Relaxed crystal structures

Cs2Au (I4/mcm), relaxed in r2SCAN:
{"group": "I4/mcm", "cell": {"a": 8.767, "c": 8.586}, "sites": [["Cs", "8h", 0.2185, 0.7185, 0], ["Au", "4a", 0, 0, 0.25]]}

CaPd2Au (P4/mmm), relaxed in r2SCAN:
{"group": "P4/mmm", "cell": {"a": 4.214, "c": 3.975}, "sites": [["Ca", "1a", 0, 0, 0], ["Au", "1c", 0.5, 0.5, 0], ["Pd", "2e", 0, 0.5, 0.5]]}

CaPdAu2 (P4/mmm), relaxed in r2SCAN:
{"group": "P4/mmm", "cell": {"a": 4.19, "c": 4.201}, "sites": [["Ca", "1a", 0, 0, 0], ["Pd", "1c", 0.5, 0.5, 0], ["Au", "2e", 0, 0.5, 0.5]]}

YPd2Au (P4/mmm), relaxed in r2SCAN:
{"group": "P4/mmm", "cell": {"a": 4.21, "c": 4.018}, "sites": [["Y", "1a", 0, 0, 0], ["Au", "1c", 0.5, 0.5, 0], ["Pd", "2e", 0, 0.5, 0.5]]}

CaYPd4Au2 (I4/mmm), relaxed in r2SCAN:
{"group": "I4/mmm", "cell": {"a": 5.955, "c": 7.964}, "sites": [["Ca", "2a", 0, 0, 0], ["Y", "2b", 0, 0, 0.5], ["Au", "4c", 0, 0.5, 0], ["Pd", "8f", 0.25, 0.25, 0.25]]}

CaYPd4Au2 (I4/mmm), relaxed in PBEsol:
{"group": "I4/mmm", "cell": {"a": 5.897, "c": 7.887}, "sites": [["Ca", "2a", 0, 0, 0], ["Y", "2b", 0, 0, 0.5], ["Au", "4c", 0, 0.5, 0], ["Pd", "8f", 0.25, 0.25, 0.25]]}

CaYPd4Au2 (P4/mmm), relaxed in r2SCAN:
{"group": "P4/mmm", "cell": {"a": 4.218, "c": 7.946}, "sites": [["Ca", "1a", 0, 0, 0], ["Y", "1b", 0, 0, 0.5], ["Au", "1c", 0.5, 0.5, 0], ["Au", "1d", 0.5, 0.5, 0.5], ["Pd", "4i", 0, 0.5, 0.2521]]}

CaYPd4Au2 (P4/mmm), relaxed in r2SCAN:
{"group": "P4/mmm", "cell": {"a": 5.97, "c": 3.968}, "sites": [["Ca", "1a", 0, 0, 0], ["Y", "1c", 0.5, 0.5, 0], ["Au", "2f", 0, 0.5, 0], ["Pd", "4k", 0.2524, 0.2524, 0.5]]}

CaYPd4Au2 (Pmm2), relaxed in r2SCAN:
{"group": "Pmm2", "cell": {"a": 5.999, "b": 4.675, "c": 5.2}, "sites": [["Ca", "1a", 0, 0, 0.667], ["Au", "1c", 0.5, 0, 0.7083], ["Pd", "2e", 0.2442, 0, 0.1673], ["Y", "1d", 0.5, 0.5, 0.3353], ["Au", "1b", 0, 0.5, 0.2885], ["Pd", "2f", 0.2634, 0.5, 0.8397]]}
